Relaxed structures from a DFT study of these cases:
- an O vacancy near the interface of amorphous HfO2 on amorphous InGaZn4O7
- an O vacancy with added 2 H near the interface of amorphous HfO2 on amorphous InGaZn4O7

They can include metastable forms and reference structures, such as a clean host or a free molecule. Learned potentials proposed many of the starting structures, and made any amorphous part.

A periodic cell (Ga11H2Hf40In11O156Zn44, charge +2), relaxed in r2SCAN:
264
Lattice="11 0 0 0 11 0 0 0 26.5684" pbc="T T T"
O 4.377 8.561 0.203
O 10.938 7.081 0.539
O 2.959 6.43 0.657
O 9.716 9.462 0.835
In 1.43 2.483 0.868
O 6.744 8.943 0.974
Zn 7.333 7.088 1.128
Zn 0.162 10.746 1.066
O 6.171 5.526 1.29
Zn 5.88 1.786 1.477
O 1.257 4.451 1.496
Zn 2.853 8.319 1.507
O 1.865 9.927 1.482
O 5.151 10.971 1.526
In 7.993 10.485 1.579
O 10.835 1.538 2.025
Zn 4.432 5.989 1.995
Zn 3.304 0.039 2.182
O 7.803 1.44 2.224
Zn 10.168 7.905 2.184
O 2.607 1.841 2.487
O 5.374 3.25 2.585
Zn 5.529 9.126 2.591
O 8.882 4.127 2.688
Zn 6.909 4.368 2.705
Ga 9.279 2.361 2.765
O 8.419 7.26 2.786
O 4.231 7.773 2.913
Zn 1.46 5.182 3.231
O 3.439 5.404 3.616
O 7.041 9.987 3.598
Zn 0.961 1.841 3.726
O 0.105 6.532 3.656
In 3.714 3.205 3.753
O 10.237 9.197 3.913
O 3.988 10.577 4.024
In 9.03 5.723 4.135
Zn 5.772 0.233 4.446
O 1.694 3.521 4.446
O 9.932 1.901 4.51
Zn 8.203 8.716 4.465
O 7.069 4.917 4.621
Ga 3.577 7.032 4.644
O 2.173 8.387 4.568
Zn 10.121 10.965 4.72
Ga 0.391 7.985 4.779
O 1.255 0.326 5.118
O 5.025 2.078 5.054
Ga 2.72 10.054 5.183
Zn 6.353 3.398 5.487
O 8.263 7.233 5.687
O 5.013 7.41 5.755
Zn 1.031 4.713 5.898
O 10.032 5.001 5.887
Zn 9.549 3.097 6.106
Zn 6.512 6.188 6.089
O 8.874 10.45 6.113
O 2.361 6.127 6.185
O 5.976 10.861 6.442
O 0.092 8.001 6.598
Ga 1.177 1.398 6.657
O 7.754 2.47 6.747
Zn 4.678 1.362 6.81
O 0.444 3.042 6.942
O 5.357 4.542 6.885
Zn 5.281 8.99 6.853
O 3.235 9.536 6.916
Ga 7.664 0.549 6.953
In 9.455 6.628 7.346
O 2.848 1.194 7.424
Zn 3.72 5.387 7.402
Zn 10.175 9.64 7.366
Zn 1.971 7.747 7.548
O 0.099 0.363 7.751
O 7.612 5.614 8.011
In 6.602 3.734 8.435
O 5.23 2.108 8.545
O 6.196 8.411 8.519
Ga 2.636 10.537 8.495
Zn 0.632 4.005 8.695
O 3.464 6.939 8.697
O 7.686 0.345 8.767
O 10.684 5.685 8.787
O 9.35 8.489 8.75
O 2.591 4.221 8.888
O 1.463 9.158 8.926
Zn 3.3 2.438 9.21
Ga 0.218 1.065 9.465
Zn 5.744 0.602 9.624
In 6.738 6.581 9.649
Zn 4.473 8.385 9.639
O 4.171 10.331 9.633
O 10.649 2.751 9.823
In 7.691 9.462 9.842
O 2.017 0.875 9.853
O 5.364 5.006 10.095
In 10.869 9.065 10.293
In 3.304 5.626 10.361
O 10.088 0.064 10.459
Zn 8.296 1.427 10.486
O 7.383 3.203 10.464
Ga 10.277 6.051 10.521
O 8.434 6.222 10.921
O 6.908 0.129 11.121
O 4.025 2.201 11.068
O 0.51 7.265 11.121
O 6.37 8.117 11.079
Zn 5.552 3.398 11.335
O 3.743 7.487 11.433
In 3.303 0.101 11.524
O 9.019 9.019 11.502
Zn 8.353 4.414 11.679
Zn 10.672 2.8 11.753
O 10.436 4.763 11.879
O 2.512 4.783 12.137
Zn 2.037 8.102 12.131
O 1.558 9.987 12.092
O 9.093 1.697 12.421
Zn 2.716 2.757 12.435
Zn 9.484 10.723 12.371
Zn 7.988 7.749 12.514
Ga 5.117 8.113 12.557
O 4.756 9.943 12.608
O 0.955 2.126 12.96
Zn 6.469 10.892 12.978
Zn 0.902 5.438 13.136
H 9.732 5.996 13.079
O 5.1 3.899 13.221
O 3.587 1.024 13.479
O 6.366 6.942 13.465
O 8.161 4.304 13.656
O 9.48 6.674 13.741
Zn 3.503 4.949 13.831
O 1.599 7.209 13.772
Zn 1.015 10.704 13.836
O 6.635 1.692 13.901
Ga 8.34 2.448 13.96
Zn 6.377 5.064 13.958
O 7.259 9.372 13.996
O 10.105 9.89 14.02
Zn 10.879 8.067 14.32
H 0.274 4.665 14.497
O 4.38 8.24 14.485
Zn 3.94 10.312 14.525
O 2.855 3.191 14.59
Hf 4.767 2.204 14.668
Hf 0.888 2.643 14.955
O 9.781 2.361 15.182
O 2.163 9.657 15.169
O 0.968 0.793 15.507
O 3.142 5.701 15.523
Hf 6.17 7.819 15.476
Hf 8.547 9.823 15.54
Hf 8.817 5.706 15.573
Hf 2.626 7.675 15.684
O 6.755 5.84 15.842
O 8.51 7.729 15.844
O 4.858 0.592 15.922
O 0.609 7.445 16.097
O 7.873 0.62 16.248
O 4.991 3.616 16.156
O 8.158 3.909 16.325
O 6.673 9.395 16.621
O 10.237 9.626 16.609
O 1.496 3.342 16.816
O 4.725 7.377 16.838
Hf 1.196 10.408 17.017
Hf 8.934 2.144 17.117
Hf 3.2 4.429 17.089
O 9.737 5.87 17.359
Hf 6.054 0.089 17.511
Hf 6.503 4.416 17.511
O 2.484 8.786 17.528
Hf 10.379 7.798 17.658
O 10.36 0.868 18.031
O 2.084 0.796 18.072
O 7.285 2.689 18.278
O 10.15 3.385 18.287
O 2.798 6.077 18.25
O 4.751 4.268 18.532
Hf 0.887 2.278 18.582
Hf 3.983 7.881 18.56
O 8.715 8.49 18.723
O 4.837 9.841 18.664
O 7.464 5.652 18.791
O 0.229 9.443 18.783
O 7.601 0.183 18.864
O 5.153 1.468 19.154
O 2.291 3.715 19.234
Hf 9.341 4.976 19.304
O 0.402 6.959 19.362
Hf 9.417 10.457 19.494
O 5.591 7.424 19.812
Hf 4.179 3.159 20.134
Hf 1.806 5.561 20.117
Hf 7.641 7.688 20.231
Hf 7.205 1.853 20.289
Hf 4.367 10.905 20.349
O 2.431 10.247 20.432
O 8.527 3.566 20.49
O 2.869 7.512 20.456
Hf 1.091 8.729 20.45
O 0.64 1.942 20.562
O 9.037 1.056 20.701
O 10.898 4.662 20.71
O 8.944 6.376 20.911
O 3.365 1.546 21.141
O 5.903 3.306 21.105
O 8.557 9.357 21.084
O 10.945 10.326 21.11
O 3.567 4.941 21.172
O 6.161 0.39 21.317
Hf 9.999 2.64 21.602
Hf 4.746 7.34 21.692
Hf 1.609 0.608 21.844
O 4.624 9.422 21.797
O 10.96 7.942 22.087
O 6.704 8.061 22.16
O 1.416 5.934 22.27
Hf 10.191 5.87 22.494
O 5.831 5.843 22.581
O 7.858 2.397 22.659
Hf 9.812 9.773 22.797
Hf 6.318 10.084 22.845
O 10.85 1.136 22.931
O 1.784 3.276 22.999
Hf 6.589 3.995 22.956
O 1.778 9.639 22.952
O 10.307 3.899 23.185
Hf 3.004 4.698 23.163
O 3.559 7.187 23.324
O 8.281 5.426 23.447
Hf 1.525 7.659 23.513
O 8.178 10.773 23.454
O 4.653 3.462 23.63
O 8.843 8.169 23.746
O 2.334 0.972 23.782
Hf 7.102 7.043 24.069
O 5.668 0.539 24.191
Hf 0.576 2.429 24.482
O 10.936 6.649 24.478
O 5.898 8.791 24.538
Hf 7.791 1.424 24.642
O 10.819 9.572 24.641
Hf 4.044 1.886 24.883
O 7.211 3.492 24.946
Zn 9.162 4.069 24.911
O 2.437 5.677 24.863
Hf 1.853 10.394 24.999
O 9.565 2.01 25.077
O 5.588 6.035 25.203
O 2.185 8.384 25.291
Hf 3.934 7.137 25.49
O 2.408 2.878 25.627
Hf 9.839 8.061 25.645
O 10.993 4.043 25.745
O 3.656 0.003 25.763
O 8.146 7.019 25.9
O 0.819 0.83 26.04
O 7.3 0.259 26.247
Hf 5.519 10.125 26.153
Zn 5.936 4.36 26.255
O 5.156 2.549 26.367
Hf 1.092 5.603 26.43

A periodic cell (Ga11H2Hf40In11O156Zn44, charge +2), relaxed in r2SCAN:
264
Lattice="11 0 0 0 11 0 0 0 26.5684" pbc="T T T"
O 4.387 8.562 0.195
O 10.953 7.078 0.532
O 2.972 6.422 0.652
O 9.73 9.457 0.829
In 1.458 2.467 0.869
O 6.759 8.932 0.961
Zn 7.348 7.075 1.121
Zn 0.179 10.736 1.06
O 6.187 5.513 1.29
Zn 5.893 1.774 1.468
O 1.273 4.436 1.489
Zn 2.869 8.309 1.509
O 1.879 9.916 1.482
O 5.167 10.959 1.525
In 8.004 10.472 1.575
O 10.855 1.524 2.017
Zn 4.445 5.969 1.989
Zn 3.322 0.02 2.186
O 7.812 1.423 2.226
Zn 10.184 7.892 2.179
O 2.624 1.82 2.489
O 5.379 3.235 2.575
Zn 5.545 9.105 2.583
O 8.895 4.101 2.67
Zn 6.92 4.342 2.7
Ga 9.296 2.336 2.759
O 8.434 7.24 2.776
O 4.247 7.753 2.903
Zn 1.47 5.154 3.231
O 3.451 5.38 3.608
O 0.117 6.505 3.645
O 7.058 9.963 3.592
Zn 0.974 1.815 3.727
In 3.73 3.184 3.757
O 10.256 9.165 3.908
O 4.005 10.545 4.023
In 9.046 5.691 4.114
Zn 5.788 0.211 4.439
O 1.708 3.497 4.44
O 9.944 1.861 4.501
Zn 8.219 8.687 4.455
O 7.087 4.877 4.617
Ga 3.592 7.001 4.637
O 2.188 8.351 4.559
Zn 10.139 10.928 4.726
Ga 0.407 7.951 4.774
O 1.274 0.292 5.107
O 5.038 2.051 5.053
Ga 2.735 10.017 5.179
Zn 6.378 3.36 5.495
O 8.279 7.194 5.667
O 5.031 7.373 5.735
Zn 1.049 4.674 5.905
O 10.051 4.952 5.858
Zn 9.561 3.054 6.099
Zn 6.525 6.15 6.078
O 8.899 10.396 6.121
O 2.38 6.09 6.193
O 5.992 10.834 6.432
O 0.111 7.953 6.593
Ga 1.199 1.342 6.659
O 7.771 2.42 6.746
Zn 4.694 1.33 6.81
Zn 5.304 8.955 6.829
O 0.457 2.982 6.924
O 5.373 4.502 6.891
O 3.239 9.492 6.913
Ga 7.685 0.499 6.95
In 9.474 6.576 7.307
O 2.868 1.15 7.433
Zn 3.736 5.35 7.416
Zn 10.184 9.568 7.385
Zn 2.002 7.703 7.555
O 0.147 0.268 7.742
O 7.646 5.551 7.993
In 6.608 3.688 8.447
O 6.274 8.375 8.432
Ga 2.651 10.48 8.502
O 5.248 2.052 8.559
Zn 0.645 3.902 8.696
O 10.721 5.609 8.707
O 3.513 6.917 8.709
O 7.721 0.285 8.765
O 9.41 8.412 8.793
O 2.595 4.184 8.885
O 1.494 9.087 8.962
Zn 3.318 2.403 9.201
Ga 0.214 0.956 9.458
Zn 5.79 0.513 9.588
In 6.733 6.547 9.588
Zn 4.561 8.361 9.647
O 4.191 10.299 9.632
O 10.601 2.633 9.76
O 2.019 0.826 9.855
In 7.753 9.393 9.865
O 5.365 4.974 10.069
In 3.302 5.607 10.368
Ga 10.242 5.958 10.407
In 10.932 8.992 10.366
Zn 8.292 1.41 10.476
O 7.374 3.178 10.482
O 10.092 10.968 10.481
O 8.434 6.188 10.872
O 6.307 8.119 10.945
O 6.95 0.074 11.116
O 3.983 2.228 11.086
O 0.521 7.12 11.13
Zn 5.54 3.402 11.354
In 3.314 0.115 11.52
O 3.81 7.417 11.489
O 9.054 8.905 11.56
Zn 10.651 2.684 11.698
Zn 8.381 4.391 11.696
O 10.414 4.616 11.726
O 2.353 4.837 12.101
O 1.566 9.927 12.053
Zn 2.184 8.113 12.196
O 9.062 1.64 12.437
Zn 2.636 2.828 12.388
Zn 9.419 10.658 12.385
Ga 5.248 8.121 12.522
Zn 8.341 7.437 12.567
O 4.765 9.938 12.583
Zn 0.6 5.845 12.758
O 0.922 2.071 12.942
Zn 6.454 10.941 12.969
O 5.004 3.988 13.206
O 6.568 7 13.415
O 3.553 1.003 13.483
O 8.108 4.315 13.644
O 6.578 1.767 13.843
Zn 3.31 5.029 13.788
O 9.786 6.528 13.82
O 1.636 7.219 13.803
Zn 1.033 10.611 13.808
Ga 8.311 2.466 13.947
Zn 6.316 5.12 13.905
O 10.115 9.886 14.039
O 7.195 9.497 14.066
Zn 10.879 8.056 14.432
O 4.447 8.182 14.422
O 2.787 3.211 14.491
Zn 4.005 10.319 14.504
Hf 4.714 2.251 14.624
Hf 0.89 2.508 14.943
H 0.162 4.923 14.926
O 9.808 2.425 15.14
O 2.245 9.652 15.15
O 0.961 0.708 15.487
Hf 8.791 5.762 15.48
Hf 6.224 7.873 15.455
Hf 8.544 9.878 15.54
O 3.08 5.681 15.556
H 0.328 4.816 15.661
Hf 2.726 7.688 15.689
O 6.711 5.861 15.794
O 8.451 7.77 15.773
O 4.872 0.63 15.897
O 7.877 0.688 16.206
O 4.939 3.614 16.156
O 0.711 7.561 16.187
O 8.159 3.937 16.288
O 10.222 9.642 16.641
O 6.693 9.427 16.667
O 1.528 3.286 16.779
O 4.732 7.415 16.809
Hf 1.233 10.339 17.016
Hf 8.929 2.196 17.101
Hf 3.205 4.426 17.123
O 9.739 5.915 17.287
Hf 6.051 0.128 17.502
Hf 6.508 4.446 17.464
O 2.571 8.822 17.539
Hf 10.39 7.806 17.679
O 2.062 0.775 18.045
O 10.324 0.913 18.053
O 10.194 3.44 18.225
O 7.289 2.717 18.254
O 2.827 6.096 18.273
O 4.78 4.294 18.536
Hf 0.887 2.269 18.569
Hf 4.029 7.889 18.565
O 7.483 5.657 18.746
O 8.736 8.515 18.739
O 4.867 9.864 18.68
O 7.614 0.216 18.845
O 0.267 9.459 18.785
O 5.165 1.489 19.149
O 2.304 3.724 19.198
Hf 9.353 4.992 19.266
O 0.412 6.971 19.361
Hf 9.429 10.484 19.478
O 5.62 7.43 19.821
Hf 4.201 3.179 20.129
Hf 1.82 5.572 20.113
Hf 7.659 7.718 20.245
Hf 7.22 1.871 20.269
O 8.557 3.568 20.444
O 2.45 10.27 20.436
Hf 4.388 10.924 20.355
O 2.89 7.531 20.461
Hf 1.115 8.748 20.461
O 0.645 1.957 20.553
O 9.038 1.06 20.71
O 10.908 4.676 20.692
O 8.953 6.382 20.888
O 3.375 1.571 21.132
O 5.925 3.324 21.098
O 8.55 9.39 21.095
O 10.955 10.341 21.101
O 3.568 4.939 21.167
O 6.18 0.414 21.315
Hf 10 2.65 21.6
Hf 4.759 7.362 21.701
Hf 1.622 0.629 21.836
O 4.649 9.441 21.8
O 10.962 7.952 22.08
O 6.72 8.068 22.165
O 1.426 5.943 22.261
Hf 10.203 5.876 22.471
O 5.832 5.855 22.583
O 7.887 2.432 22.652
Hf 9.83 9.797 22.796
Hf 6.359 10.098 22.835
O 10.861 1.142 22.929
O 1.784 9.64 22.934
O 1.792 3.276 22.996
Hf 6.599 4.012 22.952
O 10.319 3.912 23.174
Hf 3.011 4.7 23.159
O 3.565 7.192 23.323
O 8.292 5.446 23.425
Hf 1.528 7.664 23.51
O 8.204 10.806 23.457
O 4.663 3.47 23.624
O 2.354 0.973 23.771
O 8.842 8.205 23.757
Hf 7.116 7.054 24.074
O 5.69 0.551 24.179
Hf 0.586 2.433 24.483
O 10.938 6.656 24.464
O 5.92 8.806 24.529
Hf 7.798 1.441 24.649
O 10.84 9.575 24.636
Hf 4.061 1.887 24.873
O 7.227 3.513 24.939
Zn 9.176 4.087 24.899
O 2.44 5.678 24.856
Hf 1.87 10.397 24.987
O 9.576 2.021 25.075
O 5.6 6.045 25.206
O 2.196 8.388 25.284
Hf 3.939 7.136 25.488
O 2.423 2.876 25.623
Hf 9.851 8.065 25.639
O 0.004 4.05 25.731
O 3.674 0.004 25.754
O 8.167 7.005 25.895
O 0.835 0.827 26.032
Hf 5.534 10.124 26.146
O 7.313 0.264 26.245
Zn 5.951 4.362 26.252
O 5.179 2.545 26.355
Hf 1.105 5.597 26.431

A periodic cell (Ga11H2Hf40In11O156Zn44), relaxed in r2SCAN:
264
Lattice="11 0 0 0 11 0 0 0 26.5684" pbc="T T T"
O 4.394 8.604 0.143
O 10.948 7.115 0.554
O 2.945 6.47 0.674
In 1.466 2.518 0.836
O 6.764 8.962 0.942
O 9.715 9.491 0.891
Zn 0.145 10.791 1.049
Zn 7.341 7.099 1.123
O 6.173 5.535 1.304
O 1.877 9.97 1.393
Zn 5.884 1.794 1.457
O 1.267 4.475 1.47
Zn 2.865 8.36 1.471
O 5.173 10.976 1.521
In 7.986 10.495 1.62
O 10.847 1.573 2.021
Zn 4.429 6.002 1.985
Zn 3.32 0.057 2.138
Zn 10.153 7.911 2.192
O 7.793 1.442 2.294
O 2.618 1.855 2.466
Zn 5.529 9.128 2.537
O 5.375 3.251 2.581
O 8.883 4.123 2.692
Zn 6.908 4.365 2.709
Ga 9.287 2.36 2.782
O 8.41 7.251 2.793
O 4.226 7.788 2.889
Zn 1.456 5.171 3.218
O 3.438 5.405 3.604
O 7.03 9.957 3.601
Zn 0.974 1.831 3.71
O 0.098 6.504 3.658
In 3.72 3.205 3.752
O 10.245 9.171 3.921
O 3.962 10.579 3.997
In 9.021 5.714 4.139
Zn 5.755 0.212 4.421
O 1.697 3.516 4.434
O 9.941 1.873 4.519
Zn 8.2 8.717 4.512
O 7.065 4.883 4.634
Ga 3.583 7.02 4.633
O 2.171 8.36 4.556
Zn 10.132 10.938 4.733
Ga 0.39 7.95 4.781
O 5.018 2.054 5.04
O 1.248 0.296 5.088
Ga 2.721 10.03 5.171
Zn 6.362 3.356 5.495
O 8.26 7.198 5.689
O 5.025 7.376 5.728
Zn 1.028 4.688 5.909
O 10.026 4.959 5.876
Zn 9.542 3.061 6.116
Zn 6.504 6.144 6.112
O 8.858 10.37 6.091
O 2.367 6.098 6.202
O 5.965 10.826 6.414
Ga 1.162 1.351 6.643
O 0.081 7.939 6.59
O 7.748 2.406 6.734
Zn 4.661 1.322 6.788
Ga 7.658 0.487 6.935
O 0.449 3.003 6.927
O 5.319 4.483 6.882
Zn 5.288 8.945 6.851
O 3.253 9.483 6.891
In 9.445 6.571 7.348
O 2.834 1.117 7.377
Zn 10.176 9.574 7.374
Zn 3.695 5.336 7.457
Zn 1.992 7.695 7.546
O 0.035 0.335 7.696
O 7.589 5.544 7.978
O 5.189 2.023 8.541
In 6.531 3.678 8.451
O 6.245 8.345 8.452
Ga 2.654 10.473 8.484
O 7.672 0.26 8.747
Zn 0.624 3.893 8.719
O 9.356 8.402 8.749
O 10.667 5.574 8.751
O 3.467 6.908 8.752
O 1.422 9.126 8.842
O 2.578 4.176 8.887
Zn 3.282 2.392 9.231
Ga 0.207 0.953 9.441
Zn 5.745 0.499 9.58
In 6.73 6.5 9.63
O 4.169 10.255 9.631
Zn 4.553 8.315 9.708
O 2.018 0.823 9.8
O 10.65 2.628 9.837
In 7.699 9.352 9.867
O 5.326 4.944 10.056
In 10.895 8.952 10.29
Zn 8.231 1.367 10.419
O 7.322 3.138 10.418
In 3.258 5.578 10.414
O 10.067 10.898 10.369
Ga 10.309 5.922 10.499
O 8.455 6.119 10.877
O 6.255 8.049 10.976
O 6.886 0.008 11.097
O 3.961 2.201 11.096
O 0.561 7.143 11.052
Zn 5.514 3.394 11.396
In 3.334 0.073 11.537
O 9 8.861 11.548
Zn 8.411 4.285 11.618
O 3.761 7.363 11.557
Zn 10.711 2.65 11.802
O 10.466 4.595 11.794
O 1.555 9.962 11.941
O 2.384 4.769 12.148
Zn 2.067 8.12 12.07
O 9.037 1.593 12.261
Zn 9.487 10.646 12.268
Zn 2.62 2.735 12.476
Zn 8.297 7.353 12.562
Ga 5.194 8.022 12.618
O 4.736 9.831 12.621
Zn 6.415 10.81 12.961
O 0.907 1.948 13.09
Zn 0.658 5.519 13.103
O 5.101 4.012 13.221
O 6.529 6.969 13.449
O 3.619 0.98 13.481
O 8.114 4.095 13.512
O 1.494 7.263 13.684
Zn 1.075 10.964 13.711
O 6.46 1.627 13.786
Ga 8.209 2.265 13.82
Zn 3.448 4.988 13.807
O 9.59 6.562 13.903
O 10.258 9.937 13.891
Zn 6.475 5.048 14.047
Zn 10.758 8.078 14.268
O 7.18 9.515 14.251
O 2.82 3.209 14.451
H 10.176 3.487 14.511
O 4.531 8.171 14.623
Zn 4.095 10.302 14.581
Hf 4.705 2.253 14.691
H 0.559 4.978 14.755
O 2.213 9.786 14.909
O 9.197 1.333 15.059
Hf 0.912 2.77 15.196
Hf 9.384 5.098 15.349
Hf 8.752 10.241 15.338
Hf 2.606 7.759 15.357
O 3.104 5.814 15.506
Hf 6.556 7.778 15.527
O 0.982 0.886 15.624
O 7.39 5.857 15.646
O 4.765 0.69 16.016
O 5.12 3.816 16.026
O 8.136 3.671 16.146
O 0.645 7.933 16.111
O 8.502 8.276 16.129
O 7.56 0.337 16.57
O 10.243 10.013 16.664
Hf 1.318 10.254 16.838
O 10.62 3.108 16.93
O 2.096 3.259 16.86
O 5.394 6.533 16.981
O 5.868 9.075 16.963
Hf 8.786 1.975 17.061
Hf 3.468 4.689 17.17
O 9.858 5.903 17.206
O 2.913 8.748 17.165
Hf 6.65 4.642 17.356
Hf 10.141 7.998 17.451
Hf 5.851 0.051 17.65
O 1.961 0.663 18.092
O 7.254 2.743 18.223
Hf 4.493 7.916 18.156
O 10.107 1.123 18.389
Hf 0.956 2.265 18.405
O 3.03 6.259 18.428
O 4.946 4.25 18.524
O 0.38 9.358 18.619
O 7.643 5.81 18.772
O 8.796 8.606 18.933
O 4.719 9.868 18.947
O 7.449 0.181 19.054
O 5.089 1.482 19.201
O 2.307 3.807 19.265
Hf 9.531 5.322 19.293
O 0.273 6.849 19.33
Hf 9.348 10.595 19.56
O 5.627 7.454 19.84
O 8.863 3.539 20.021
Hf 4.195 3.225 20.095
Hf 1.85 5.66 20.14
Hf 7.223 1.958 20.237
Hf 7.628 7.737 20.317
Hf 1.069 8.781 20.382
O 0.64 1.994 20.468
Hf 4.363 10.962 20.546
O 2.397 10.319 20.571
O 10.956 4.702 20.731
O 8.97 1.096 20.846
O 2.706 7.569 20.755
O 8.945 6.396 20.965
O 10.867 10.33 21.042
O 5.95 3.421 21.052
O 3.358 1.663 21.194
O 3.598 5.001 21.224
O 8.342 9.51 21.286
O 6.161 0.54 21.433
Hf 10.022 2.734 21.522
Hf 4.688 7.362 21.683
Hf 1.587 0.746 21.818
O 4.712 9.441 21.891
O 10.96 7.961 22.056
O 6.702 7.996 22.185
O 1.412 5.895 22.359
O 7.967 2.657 22.525
Hf 10.233 5.908 22.54
O 5.792 5.872 22.628
Hf 6.585 10.062 22.723
O 10.843 1.163 22.916
O 1.753 3.208 22.923
Hf 6.553 4.051 22.94
Hf 9.907 9.866 22.855
O 1.594 9.722 23.014
O 10.338 3.941 23.173
Hf 2.959 4.64 23.165
O 3.611 7.269 23.394
Hf 1.585 7.708 23.429
O 8.311 5.493 23.474
O 8.297 10.91 23.533
O 4.642 3.446 23.599
O 2.358 0.973 23.792
O 8.86 8.261 23.777
Hf 7.115 7.08 24.106
O 5.754 0.592 24.22
Hf 0.553 2.454 24.469
O 10.983 6.732 24.475
O 6.082 8.897 24.521
Hf 7.761 1.471 24.692
Hf 4.072 1.866 24.848
O 10.759 9.713 24.768
O 7.184 3.534 24.925
Zn 9.151 4.112 24.863
O 2.48 5.647 24.878
Hf 1.839 10.419 25.025
O 9.554 2.087 25.084
O 5.609 6.1 25.251
O 2.149 8.393 25.267
Hf 3.912 7.137 25.497
O 2.419 2.908 25.569
O 3.684 0.011 25.75
O 0 4.099 25.715
Hf 9.859 8.111 25.654
O 8.187 7.032 25.921
O 0.821 0.895 26.052
Hf 5.568 10.162 26.085
O 7.328 0.35 26.31
Zn 5.924 4.381 26.251
O 5.139 2.578 26.367
Hf 1.091 5.644 26.404
